Relaxed surfaces of Sr2IrO4 (I41/acd)

Miller indices refer to the conventional cell with roughly a = 5.5 Å, c = 25.8 Å. A slab's termination, or an adsorbate's site, needn't be the most stable one. Unless it was free, the lattice is the bulk crystal's, which may come from another functional.

A (001) slab with C added as an adsorbate (CIr4O16Sr8), relaxed in RPBE with the first 18 atoms held:
29
Lattice="5.5643 0 0 0 5.5643 0 0 0 26.2012" pbc="T T F"
O 0 1.391 6.452
O 2.782 4.173 6.452
Sr 2.782 1.391 6.601
Sr 0 4.173 6.601
O 1.738 0.347 8.528
Ir 0 1.391 8.529
O 3.826 2.435 8.528
O 1.044 3.129 8.528
Ir 2.782 4.173 8.529
O 4.52 5.217 8.528
Sr 2.782 1.391 10.52
Sr 0 4.173 10.52
O 0 1.391 10.644
O 2.782 4.173 10.644
O 2.782 1.391 13.057
O 0 4.173 13.057
Sr 0 1.391 13.181
Sr 2.782 4.173 13.181
O 4.525 0.352 15.171
Ir 2.782 1.391 15.177
O 1.04 2.431 15.171
O 3.817 3.138 15.185
Ir 0 4.173 15.177
O 1.747 5.208 15.185
Sr 0 1.391 17.209
O 2.782 1.391 17.191
O 0 4.173 17.191
Sr 2.782 4.173 17.203
C 0 1.391 20.051

A (001) slab with C added as an adsorbate (CIr4O16Sr8), relaxed in RPBE with the first 18 atoms held:
29
Lattice="5.5643 0 0 0 5.5643 0 0 0 26.2012" pbc="T T F"
O 0 1.391 6.452
O 2.782 4.173 6.452
Sr 2.782 1.391 6.601
Sr 0 4.173 6.601
O 1.738 0.347 8.528
Ir 0 1.391 8.529
O 3.826 2.435 8.528
O 1.044 3.129 8.528
Ir 2.782 4.173 8.529
O 4.52 5.217 8.528
Sr 2.782 1.391 10.52
Sr 0 4.173 10.52
O 0 1.391 10.644
O 2.782 4.173 10.644
O 2.782 1.391 13.057
O 0 4.173 13.057
Sr 0 1.391 13.181
Sr 2.782 4.173 13.181
O 4.056 2.941 14.883
O 4.714 0.194 15.092
Ir 0.238 3.984 15.097
Ir 3.009 1.291 15.379
O 1.88 5.091 15.519
O 1.297 2.428 15.555
Sr 3.252 3.891 16.923
Sr 0.344 0.898 17.047
C 3.086 1.226 17.493
O 3.807 0.356 18.161
O 2.322 2.002 18.21
